Relaxed structures: Ia-3 In2O3(110) on Pna21 LiB3O5(100)

1 cell of In2O3(110) on 2 of LiB3O5(100), with [1-11] along [01-1]; the film is strained by +2.1% and +1.8% in the plane and −1.7% along its normal. The learned potential PET-MAD placed the film on the substrate, for up to three pairs of terminations. DFT then relaxed up to 6 Å on each side of the interface, with the rest of the substrate held and the rest of the film rigid, and the same atoms of each slab alone.

The interface (60 B, 48 In, 20 Li and 172 O atoms), relaxed in r2SCAN+rVV10:
300
Lattice="5.168 7.3279 0 -5.168 7.3279 0 0 0 56" pbc="T T F"
O -1.488 8.09 7.392
O 3.68 8.09 7.392
B -1.754 9.387 7.859
B 3.414 9.387 7.859
B -2.199 7.091 7.966
B 2.969 7.091 7.966
O -0.913 3.017 8.082
O -0.913 10.345 8.082
O -1.585 5.865 8.226
O 3.583 5.865 8.226
O -3.106 9.616 8.295
O 2.062 9.616 8.295
O -3.458 7.278 8.483
O 1.71 7.278 8.483
Li -2.413 4.109 8.618
Li 2.755 4.109 8.618
B -3.704 8.568 8.933
B 1.464 8.568 8.933
B -0.749 6.055 9.316
B -0.749 13.383 9.316
O 0.214 5.122 9.625
O 0.214 12.449 9.625
Li -0.104 3.164 9.748
Li -0.104 10.492 9.748
O 0.797 1.462 10.086
O -0.906 7.159 10.063
O 4.262 7.159 10.063
O 0.797 8.789 10.086
O -2.909 4.605 10.525
O 2.259 4.605 10.525
B 1.234 5.503 10.493
B 1.234 12.831 10.493
B 0.185 0.371 10.867
B 0.185 7.699 10.867
O -3.98 6.656 11.206
O 1.188 6.656 11.206
O -1.386 2.988 11.367
O -1.386 10.316 11.367
B -2.313 4.081 11.747
B 2.855 4.081 11.747
O -0.362 0.922 12.097
O -0.362 8.25 12.097
B -1.377 9.168 12.083
B 3.791 9.168 12.083
O -1.558 5.173 12.4
O 3.61 5.173 12.4
O 1.802 3.636 12.656
Li -2.592 6.838 12.677
Li 2.576 6.838 12.677
O 1.802 10.964 12.656
O -2.439 8.795 12.896
O 2.729 8.795 12.896
B -3.341 9.78 13.304
B 1.827 9.78 13.304
B -0.757 4.875 13.463
B -0.757 12.203 13.463
O 0.145 5.861 13.872
O 0.145 13.188 13.872
Li -0.008 0.49 14.09
O -0.782 3.692 14.111
Li -0.008 7.818 14.09
O -0.782 11.02 14.111
O 1.026 2.155 14.367
O 1.026 9.482 14.367
B 1.218 5.494 14.677
O -2.935 6.413 14.673
O 2.232 6.413 14.673
B 1.218 12.822 14.677
B 0.273 3.248 15.024
B 0.273 10.576 15.024
O 1.223 4.335 15.383
O 1.223 11.663 15.383
O -1.361 7.999 15.536
O 3.807 7.999 15.536
B -2.311 6.912 15.894
B 2.857 6.912 15.894
O -0.351 2.749 16.246
B -1.366 9.158 16.242
B 3.802 9.158 16.242
O -0.351 10.077 16.246
O -1.558 5.818 16.551
O 3.61 5.818 16.551
Li -2.592 4.154 16.828
Li 2.576 4.154 16.828
O -3.366 7.356 16.807
O 1.802 7.356 16.807
O -2.439 9.524 17.047
O 2.729 9.524 17.047
B -3.341 8.539 17.456
B 1.827 8.539 17.456
B -0.757 6.116 17.614
B -0.757 13.444 17.614
O 0.145 5.131 18.023
O 0.145 12.459 18.023
Li -0.008 3.174 18.241
Li -0.008 10.502 18.241
O -0.782 7.3 18.262
O 4.386 7.3 18.262
O 1.026 1.509 18.518
O 1.026 8.837 18.518
O -2.935 4.579 18.824
O 2.232 4.579 18.824
B 1.218 5.498 18.828
B 1.218 12.826 18.828
B 0.273 0.416 19.175
B 0.273 7.744 19.175
O -3.945 6.657 19.534
O 1.223 6.657 19.534
O -1.361 2.993 19.687
O -1.361 10.321 19.687
B -2.311 4.08 20.046
B 2.857 4.08 20.046
O -0.351 0.915 20.397
O -0.351 8.243 20.397
B -1.366 9.162 20.393
B 3.802 9.162 20.393
O -1.558 5.173 20.702
O 3.61 5.173 20.702
O 1.802 3.636 20.958
Li -2.592 6.838 20.98
Li 2.576 6.838 20.98
O 1.802 10.964 20.958
O -2.439 8.795 21.198
O 2.729 8.795 21.198
B -3.341 9.78 21.607
B 1.827 9.78 21.607
B -0.757 4.875 21.765
B -0.757 12.203 21.765
O 0.145 5.861 22.174
O 0.145 13.188 22.174
Li -0.008 0.49 22.392
O -0.782 3.692 22.413
Li -0.008 7.818 22.392
O -0.782 11.02 22.413
O 1.033 2.166 22.672
O 1.02 9.485 22.672
O 2.211 6.456 22.944
B 1.222 5.511 22.977
O -2.915 6.351 23.005
B 1.204 12.797 23
B 0.277 3.263 23.317
B 0.252 10.569 23.323
O 1.237 4.351 23.687
O 1.189 11.646 23.721
O 3.794 8.056 23.818
O -1.397 7.971 23.898
B -2.364 6.898 24.242
B 2.875 6.935 24.155
O -0.326 2.772 24.544
O -0.411 10.068 24.543
B -1.409 9.131 24.595
B 3.822 9.19 24.566
O 3.66 5.828 24.711
O -1.643 5.851 25.013
Li 2.781 4.171 25.082
O 1.831 7.347 25.101
O -3.474 7.359 25.054
Li -2.703 4.273 25.394
O -2.467 9.469 25.444
O 2.777 9.521 25.428
B -3.447 8.5 25.758
B 1.878 8.505 25.775
B -0.78 13.359 25.851
B -0.84 6.134 26.073
Li 0.612 3.332 26.206
Li 0.408 10.547 26.306
O 0.027 12.363 26.314
O 0.035 5.146 26.468
O 4.247 7.194 26.528
O 0.846 1.488 26.755
O -0.876 7.317 26.777
O 1.027 8.836 26.793
O 2.205 4.535 26.969
B 1.253 5.466 27.124
B 0.08 0.394 27.428
O 1.918 11.685 27.433
B 0.3 7.848 27.588
B 0.745 12.562 27.603
O -4.066 6.668 27.787
O 1.297 6.704 27.775
O 4.477 8.223 28.588
O -0.228 12.191 28.679
In -2.173 7.241 28.816
O -0.277 8.456 28.762
In -1.844 10.764 28.898
In -1.992 3.741 28.979
O -1.027 5.543 29.204
In 3.005 6.765 29.22
O -2.988 9.119 29.208
O 2.162 4.919 29.597
In 0.48 1.239 30.414
O 1.757 10.712 30.415
O -3.347 6.734 30.533
O -0.628 3.113 30.555
In 0.442 5.176 30.703
O 1.424 7.205 30.687
In 0.398 12.439 30.773
In 0.436 9.029 30.894
O -0.925 10.701 30.937
O 4.236 6.85 30.994
In -2.163 3.512 32.243
O -3.772 8.868 32.302
O 1.88 4.854 32.367
O -0.95 5.399 32.358
In -2.491 6.933 32.486
In 2.644 6.954 32.48
O -0.96 8.429 32.531
O 1.871 9.067 32.648
In -2.179 10.348 32.667
O 1.443 12.348 32.658
O 4.222 7.055 33.905
O -1.007 3.105 33.965
In 0.44 4.852 33.991
In 0.416 1.443 34.223
In 0.416 8.771 34.223
O -0.57 10.764 34.161
O 1.403 6.778 34.285
O 1.779 3.156 34.543
O -3.328 7.108 34.483
In 0.394 12.691 34.454
O -0.592 5.162 35.821
In 3.006 7.196 35.76
O -1.038 8.499 35.824
O 1.791 9.097 35.898
In -1.838 3.277 35.988
In -1.808 10.607 35.989
O 1.786 12.106 36.075
O -0.592 1.382 36.153
In -2.158 6.684 36.214
O -1.034 12.713 36.151
O 1.779 3.391 37.436
O 1.838 6.766 37.492
In 0.396 8.518 37.518
O -3.759 7.101 37.688
In 0.416 5.107 37.752
O -0.574 10.441 37.815
In 0.417 12.436 37.751
In 0.437 1.696 37.984
O -1.005 3.448 38.012
O -0.945 6.822 38.069
O 1.427 8.83 39.349
In -2.175 10.859 39.29
O -3.299 4.83 39.354
O -0.951 12.763 39.428
In -2.529 6.936 39.515
In 2.671 6.936 39.516
O 4.212 8.443 39.605
O 1.427 5.051 39.681
O -3.297 9.043 39.679
In 2.996 10.347 39.745
O -0.946 7.055 40.962
O -1.007 10.433 41.022
In 0.44 12.18 41.048
O -0.57 3.437 41.219
In 0.416 1.444 41.28
O -3.765 6.778 41.343
In 0.416 8.771 41.281
In 0.394 5.363 41.512
O 1.84 7.108 41.54
O 1.779 10.484 41.601
In -2.162 7.196 42.817
O 4.13 8.499 42.882
O -0.592 12.49 42.879
In -1.808 3.279 43.047
O -3.377 9.097 42.956
In -1.838 10.605 43.046
O 1.786 4.778 43.133
O -1.034 5.385 43.208
O -0.592 8.71 43.211
In 3.01 6.684 43.271
In 0.394 1.175 44.549
O -3.336 6.753 44.523
O 1.793 10.685 44.483
In 0.431 5.126 44.794
O 1.409 7.113 44.762
In 0.428 12.424 44.759
O -0.543 3.122 44.853
In 0.451 9.037 45.006
O -0.994 10.777 45.096
O 4.219 6.817 45.154
In -2.121 3.517 46.345
O -3.691 8.829 46.319
O 1.926 4.879 46.414
O -0.958 5.438 46.438
In -2.505 6.933 46.57
O -0.993 8.489 46.649
O 1.469 12.336 46.633
In 2.621 6.944 46.656
O 1.915 9.034 46.729
In -2.156 10.374 46.894
In 0.454 4.764 48.023
O -0.956 3.131 48.074
O 4.158 7.071 48.107
In 0.403 1.456 48.177
In 0.41 8.781 48.191
O 1.036 6.814 48.342
O -0.361 10.747 48.338
In 0.296 12.781 48.282
O -3.474 7.034 48.535
O 1.717 3.122 48.604

The strained slab of Ia-3 In2O3(110) alone (48 In and 72 O atoms), relaxed in r2SCAN+rVV10:
120
Lattice="5.168 7.3279 0 -5.168 7.3279 0 0 0 33.6" pbc="T T F"
O 3.832 8.579 6.948
O -0.611 12.403 6.905
O -1.185 5.337 7.112
O -3.256 9.024 7.066
In -1.738 3.281 7.197
O 1.865 4.853 7.221
In -1.956 7.315 7.168
O -0.552 8.824 7.168
In -1.852 10.644 7.228
In 3.077 6.603 7.352
O 1.78 10.728 8.438
In 0.398 1.201 8.493
O -3.345 6.739 8.595
In 0.43 5.144 8.725
O 1.387 7.124 8.738
In 0.419 12.431 8.777
O -0.504 3.144 8.905
In 0.458 9.04 9.023
O 4.26 6.862 9.146
O -0.941 10.772 9.184
In -2.181 3.557 10.359
O 1.862 4.848 10.404
O -0.959 5.441 10.432
O -3.757 8.825 10.389
In -2.51 6.941 10.6
In 2.628 6.944 10.565
O -0.962 8.425 10.653
O 1.87 9.069 10.717
O 1.428 12.365 10.732
In -2.201 10.339 10.81
O 4.209 7.061 12
O -1.02 3.112 12.06
In 0.427 4.858 12.086
In 0.403 1.45 12.318
In 0.403 8.778 12.318
O -0.583 10.771 12.257
O 1.39 6.784 12.381
In 0.381 12.697 12.549
O 1.766 3.163 12.639
O -3.341 7.115 12.578
O -0.605 5.168 13.917
In 2.993 7.202 13.855
O -1.051 8.506 13.919
O 1.778 9.103 13.994
In -1.851 3.284 14.084
In -1.82 10.614 14.085
O -0.605 1.388 14.249
O 1.773 12.112 14.171
O -1.047 12.72 14.246
In -2.171 6.69 14.309
O 1.766 3.397 15.532
O 1.825 6.773 15.587
In 0.383 8.525 15.614
In 0.403 5.113 15.848
O -3.771 7.108 15.784
In 0.404 12.442 15.847
O -0.587 10.448 15.911
In 0.424 1.702 16.079
O -1.018 3.454 16.108
O -0.958 6.828 16.164
O -3.312 4.837 17.449
O 1.414 8.837 17.445
In -2.188 10.865 17.386
O -0.964 12.77 17.523
In -2.542 6.942 17.611
In 2.659 6.943 17.612
O 4.199 8.449 17.701
O 1.414 5.058 17.777
O -3.31 9.049 17.774
In 2.983 10.353 17.84
O -0.959 7.061 19.058
O -1.02 10.439 19.118
In 0.427 12.186 19.144
O -0.583 3.443 19.314
In 0.403 1.45 19.376
O -3.778 6.784 19.439
In 0.403 8.777 19.376
In 0.381 5.369 19.607
O 1.827 7.115 19.636
O 1.766 10.491 19.697
In -2.175 7.202 20.913
O 4.117 8.506 20.977
O -0.605 12.496 20.975
In -1.82 3.286 21.142
O -3.39 9.103 21.051
In -1.851 10.612 21.142
O 1.773 4.785 21.228
O -1.047 5.392 21.304
O -0.605 8.716 21.307
In 2.997 6.69 21.367
In 0.381 1.181 22.645
O -3.349 6.759 22.619
O 1.781 10.691 22.578
O -0.556 3.128 22.948
In 0.418 5.132 22.89
O 1.396 7.119 22.858
In 0.415 12.43 22.855
In 0.438 9.044 23.102
O 4.206 6.824 23.25
O -1.007 10.783 23.192
In -2.134 3.523 24.441
O -3.704 8.835 24.415
O 1.913 4.885 24.509
O -0.971 5.444 24.534
In -2.518 6.94 24.666
O -1.006 8.495 24.745
O 1.456 12.342 24.728
In 2.608 6.95 24.752
O 1.902 9.041 24.825
In -2.169 10.38 24.99
In 0.441 4.77 26.118
O -0.969 3.137 26.169
O 4.145 7.077 26.203
In 0.39 1.462 26.272
In 0.397 8.787 26.286
O 1.023 6.821 26.438
O -0.374 10.754 26.433
In 0.283 12.788 26.377
O -3.487 7.041 26.631
O 1.704 3.128 26.7

The interface (60 B, 48 In, 20 Li and 172 O atoms), relaxed in r2SCAN+rVV10:
300
Lattice="5.168 7.3279 0 -5.168 7.3279 0 0 0 56" pbc="T T F"
O -1.488 8.09 7.386
O 3.68 8.09 7.386
B -1.754 9.387 7.853
B 3.414 9.387 7.853
B -2.199 7.091 7.959
B 2.969 7.091 7.959
O -0.913 3.017 8.076
O -0.913 10.345 8.076
O -1.585 5.865 8.22
O 3.583 5.865 8.22
O -3.106 9.616 8.289
O 2.062 9.616 8.289
O -3.458 7.278 8.477
O 1.71 7.278 8.477
Li -2.413 4.109 8.612
Li 2.755 4.109 8.612
B -3.704 8.568 8.927
B 1.464 8.568 8.927
B -0.749 6.055 9.309
B -0.749 13.383 9.309
O 0.214 5.122 9.619
O 0.214 12.449 9.619
Li -0.104 3.164 9.742
Li -0.104 10.492 9.742
O 0.797 1.462 10.08
O -0.906 7.159 10.057
O 4.262 7.159 10.057
O 0.797 8.789 10.08
O -2.909 4.605 10.519
O 2.259 4.605 10.519
B 1.234 5.503 10.487
B 1.234 12.831 10.487
B 0.185 0.371 10.861
B 0.185 7.699 10.861
O -3.98 6.656 11.199
O 1.188 6.656 11.199
O -1.386 2.988 11.361
O -1.386 10.316 11.361
B -2.313 4.081 11.741
B 2.855 4.081 11.741
O -0.362 0.922 12.09
O -0.362 8.25 12.09
B -1.377 9.168 12.077
B 3.791 9.168 12.077
O -1.558 5.173 12.394
O 3.61 5.173 12.394
O 1.802 3.636 12.65
Li -2.592 6.838 12.671
Li 2.576 6.838 12.671
O 1.802 10.964 12.65
O -2.439 8.795 12.89
O 2.729 8.795 12.89
B -3.341 9.78 13.298
B 1.827 9.78 13.298
B -0.757 4.875 13.457
B -0.757 12.203 13.457
O 0.145 5.861 13.865
O 0.145 13.188 13.865
Li -0.008 0.49 14.084
O -0.782 3.692 14.105
Li -0.008 7.818 14.084
O -0.782 11.02 14.105
O 1.026 2.155 14.361
O 1.026 9.482 14.361
B 1.218 5.494 14.671
O -2.935 6.413 14.666
O 2.232 6.413 14.666
B 1.218 12.822 14.671
B 0.273 3.248 15.018
B 0.273 10.576 15.018
O 1.223 4.335 15.377
O 1.223 11.663 15.377
O -1.361 7.999 15.529
O 3.807 7.999 15.529
B -2.311 6.912 15.888
B 2.857 6.912 15.888
O -0.351 2.749 16.24
B -1.366 9.158 16.236
B 3.802 9.158 16.236
O -0.351 10.077 16.24
O -1.558 5.818 16.545
O 3.61 5.818 16.545
Li -2.592 4.154 16.822
Li 2.576 4.154 16.822
O -3.366 7.356 16.801
O 1.802 7.356 16.801
O -2.439 9.524 17.041
O 2.729 9.524 17.041
B -3.341 8.539 17.449
B 1.827 8.539 17.449
B -0.757 6.116 17.608
B -0.757 13.444 17.608
O 0.145 5.131 18.016
O 0.145 12.459 18.016
Li -0.008 3.174 18.235
Li -0.008 10.502 18.235
O -0.782 7.3 18.256
O 4.386 7.3 18.256
O 1.026 1.509 18.512
O 1.026 8.837 18.512
O -2.935 4.579 18.817
O 2.232 4.579 18.817
B 1.218 5.498 18.822
B 1.218 12.826 18.822
B 0.273 0.416 19.169
B 0.273 7.744 19.169
O -3.945 6.657 19.528
O 1.223 6.657 19.528
O -1.361 2.993 19.68
O -1.361 10.321 19.68
B -2.311 4.08 20.039
B 2.857 4.08 20.039
O -0.351 0.915 20.391
O -0.351 8.243 20.391
B -1.366 9.162 20.387
B 3.802 9.162 20.387
O -1.558 5.173 20.696
O 3.61 5.173 20.696
O 1.802 3.636 20.952
Li -2.592 6.838 20.973
Li 2.576 6.838 20.973
O 1.802 10.964 20.952
O -2.439 8.795 21.192
O 2.729 8.795 21.192
B -3.341 9.78 21.6
B 1.827 9.78 21.6
B -0.757 4.875 21.759
B -0.757 12.203 21.759
O 0.145 5.861 22.167
O 0.145 13.188 22.167
Li -0.008 0.49 22.386
O -0.782 3.692 22.407
Li -0.008 7.818 22.386
O -0.782 11.02 22.407
O 1.035 2.161 22.664
O 1.025 9.49 22.665
O 2.249 6.409 22.898
B 1.23 5.493 22.952
O -2.955 6.399 23.024
B 1.193 12.817 23.008
B 0.284 3.257 23.314
B 0.253 10.572 23.322
O 1.229 4.348 23.68
O 1.175 11.664 23.726
O 3.777 8.065 23.778
O -1.379 7.942 23.916
B 2.828 6.97 24.11
B -2.368 6.888 24.267
O -0.308 2.745 24.545
B 3.819 9.192 24.532
O -0.381 10.058 24.535
B -1.375 9.116 24.596
O 3.543 5.921 24.824
O 1.728 7.445 24.939
O -1.702 5.777 24.983
O -3.442 7.365 25.137
Li 2.631 4.23 25.195
Li -2.709 4.163 25.303
O 2.749 9.559 25.359
O -2.394 9.463 25.472
B 1.814 8.58 25.639
B -3.345 8.504 25.838
B 4.223 6.201 25.966
B -0.924 5.966 26.084
Li 0.463 3.236 26.334
Li 0.104 10.536 26.493
O -0.203 12.474 26.464
O -0.181 4.966 26.568
O 4.247 7.413 26.566
O -0.858 7.234 26.693
O 0.93 8.778 26.678
O 1.041 1.488 26.918
O 2.088 4.406 26.985
B 0.435 7.544 27.104
O 1.739 11.66 27.317
B 0.902 12.721 27.269
B 0.969 5.103 27.535
B 0.069 0.527 27.551
O 1.226 6.636 27.714
O -4.131 6.631 27.852
O -0.505 1.061 28.707
O 0.664 4.492 28.777
In -2.555 11.024 29.047
In -2.482 7.395 29.055
O -1.475 9.196 29.146
O 1.722 9.093 29.235
In 2.493 11.017 29.22
In 2.78 7.319 29.328
O 3.712 5.417 29.393
O -1.728 5.57 29.358
In -0.079 5.121 30.654
O -3.749 7.308 30.692
O 0.901 11.241 30.674
In 0.233 9.076 30.751
In 0.135 1.731 30.871
O -1.339 3.269 30.863
O 1.502 3.441 30.938
O 1.052 6.928 30.854
In -0.199 13.019 31.097
O 3.857 7.57 31.2
O -1.343 8.915 32.202
O -1.305 5.588 32.365
In 2.367 11.157 32.405
O 3.366 5.199 32.57
In -2.741 7.236 32.619
In 2.361 7.203 32.625
O 1.399 9.226 32.645
In -2.719 10.598 32.836
O 1.035 1.558 32.919
O 1.052 12.867 32.914
In -0.185 8.798 34.14
O -1.751 3.499 34.2
O 3.859 7.499 34.204
O 1.04 6.894 34.278
In -0.506 5.392 34.367
In -0.538 12.721 34.365
O 1.034 3.886 34.455
O -1.751 7.277 34.531
O -1.307 10.614 34.529
In -0.182 1.982 34.595
O 1.044 12.602 35.812
In 2.43 7.477 35.899
O 0.983 9.224 35.872
In 2.407 3.557 36.131
O -3.748 8.892 36.069
In 2.406 10.886 36.131
O 3.393 5.551 36.193
O -1.337 5.221 36.391
In -2.784 6.966 36.362
O 3.769 9.173 36.451
O 0.952 3.83 37.732
O 1.399 7.167 37.729
In -0.172 12.461 37.667
O -1.387 10.56 37.806
In 0.183 1.722 37.897
In 0.152 9.052 37.896
O -1.392 7.551 37.983
In -0.168 5.645 38.121
O -4.211 6.944 38.058
O 1.398 10.947 38.061
O 3.769 8.938 39.344
In 2.386 3.811 39.426
O 3.828 5.563 39.4
O -1.768 5.228 39.596
In -2.76 7.221 39.659
In 2.406 7.222 39.66
O -3.752 9.216 39.723
O 0.985 8.881 39.92
In 2.427 10.633 39.892
O 1.045 5.507 39.977
In -0.185 1.47 41.198
O -4.128 6.894 41.335
O -1.309 7.499 41.262
O -1.751 10.827 41.257
In -0.538 5.393 41.423
In -0.506 12.72 41.424
O 1.034 11.214 41.513
O -1.307 3.286 41.587
O 3.417 7.277 41.589
In -0.182 9.31 41.653
O 0.983 1.896 42.93
O 1.044 5.274 42.87
In -2.738 7.477 42.956
O 1.42 8.892 43.127
In 2.406 3.558 43.188
In 2.407 10.885 43.188
O -1.775 5.551 43.251
In 2.384 6.966 43.419
O -1.337 12.549 43.448
O -1.399 9.173 43.509
In -0.158 5.12 44.694
O -3.784 7.145 44.776
O 0.94 11.172 44.796
In 0.15 1.719 44.905
O -1.398 3.205 44.859
In 0.181 9.052 44.943
O 1.396 3.609 45.118
O 0.947 6.957 45.108
O 3.768 7.547 45.078
In -0.178 12.992 45.151
O -1.414 5.551 46.326
O -1.447 8.971 46.369
In 2.353 11.147 46.491
O 3.314 5.253 46.607
In -2.774 7.212 46.732
In 2.381 7.246 46.785
O 1.427 9.226 46.776
O 0.991 1.522 46.909
In -2.754 10.639 47.012
O 1.036 12.838 47.071
In -0.262 8.705 48.166
In -0.394 2.093 48.347
In -0.502 5.418 48.279
O 0.952 6.96 48.307
In -0.615 12.717 48.325
O -1.806 3.606 48.351
O 4 7.443 48.396
O 0.908 3.797 48.457
O -1.747 7.182 48.607
O -1.016 10.686 48.555

The strained slab of Ia-3 In2O3(110) alone (48 In and 72 O atoms), relaxed in r2SCAN+rVV10:
120
Lattice="5.168 7.3279 0 -5.168 7.3279 0 0 0 33.6" pbc="T T F"
O 1.099 5.233 6.905
O 1.133 1.817 6.973
O -1.989 5.536 7.156
In -2.645 7.56 7.224
O 1.79 8.922 7.16
In 2.413 3.563 7.328
In 2.414 10.891 7.327
O -1.341 9.174 7.42
In 2.361 6.871 7.491
O -1.402 12.558 7.452
In -0.191 5.158 8.61
O 0.913 11.15 8.775
In 0.16 1.714 8.934
O -1.35 3.271 8.854
O -3.812 7.115 8.871
In 0.206 9.055 8.851
O 0.898 6.987 9.099
O 3.782 7.551 9.066
O 1.343 3.612 9.186
In -0.226 12.957 9.162
O -1.35 5.559 10.408
O -1.391 8.925 10.357
In 2.373 11.151 10.498
O 3.365 5.233 10.658
In -2.773 7.207 10.744
In 2.394 7.239 10.71
O 1.418 9.227 10.746
O 0.991 1.534 10.984
In -2.739 10.613 10.952
O 1.029 12.796 11.025
In -0.186 8.795 12.233
O -1.751 3.495 12.293
O 3.858 7.495 12.297
O 1.039 6.89 12.371
O 1.033 3.882 12.548
In -0.507 5.389 12.46
In -0.539 12.717 12.458
O -1.752 7.274 12.624
O -1.308 10.61 12.622
In -0.183 1.979 12.688
O 1.043 12.598 13.906
In 2.429 7.474 13.992
O 0.982 9.22 13.966
In 2.406 3.554 14.224
O -3.749 8.889 14.162
In 2.406 10.882 14.224
O 3.392 5.548 14.287
O -1.338 5.217 14.484
In -2.784 6.963 14.455
O 3.768 9.169 14.544
O 0.951 3.826 15.825
O 1.398 7.164 15.822
In -0.173 12.458 15.761
O -1.388 10.557 15.899
In 0.182 1.718 15.99
In 0.151 9.048 15.989
O -1.393 7.547 16.076
In -0.169 5.642 16.215
O -4.212 6.94 16.151
O 1.397 10.944 16.154
O 3.769 8.935 17.437
In 2.386 3.807 17.519
O 3.827 5.559 17.493
O -1.769 5.224 17.689
In -2.761 7.218 17.752
In 2.406 7.219 17.753
O -3.753 9.212 17.816
O 0.984 8.878 18.013
In 2.426 10.629 17.985
O 1.044 5.503 18.07
In -0.186 1.467 19.291
O -4.129 6.89 19.429
O -1.31 7.495 19.355
O -1.751 10.823 19.35
In -0.539 5.389 19.516
In -0.507 12.717 19.517
O 1.033 11.21 19.606
O -1.308 3.283 19.68
O 3.416 7.274 19.682
In -0.183 9.306 19.746
O 0.982 1.893 21.023
O 1.043 5.27 20.963
In -2.739 7.474 21.049
O 1.419 8.889 21.22
In 2.406 3.554 21.282
O -1.776 5.548 21.344
In 2.406 10.882 21.281
In 2.383 6.963 21.513
O -1.338 12.545 21.541
O -1.4 9.169 21.602
In -0.159 5.117 22.788
O -3.784 7.141 22.869
O 0.939 11.168 22.889
In 0.149 1.716 22.999
O -1.399 3.202 22.952
In 0.18 9.048 23.036
O 1.396 3.606 23.211
O 0.947 6.954 23.201
O 3.767 7.543 23.171
In -0.179 12.988 23.244
O -1.415 5.548 24.419
O -1.448 8.968 24.462
In 2.352 11.144 24.584
O 3.313 5.25 24.7
In -2.775 7.208 24.825
In 2.38 7.242 24.878
O 1.426 9.222 24.869
O 0.991 1.519 25.002
In -2.755 10.635 25.105
O 1.036 12.834 25.165
In -0.263 8.702 26.26
In -0.395 2.089 26.44
O -1.807 3.603 26.444
In -0.503 5.414 26.373
O 0.952 6.956 26.401
In -0.616 12.714 26.419
O 0.907 3.793 26.55
O 4 7.44 26.489
O -1.017 10.683 26.648
O -1.748 7.178 26.701
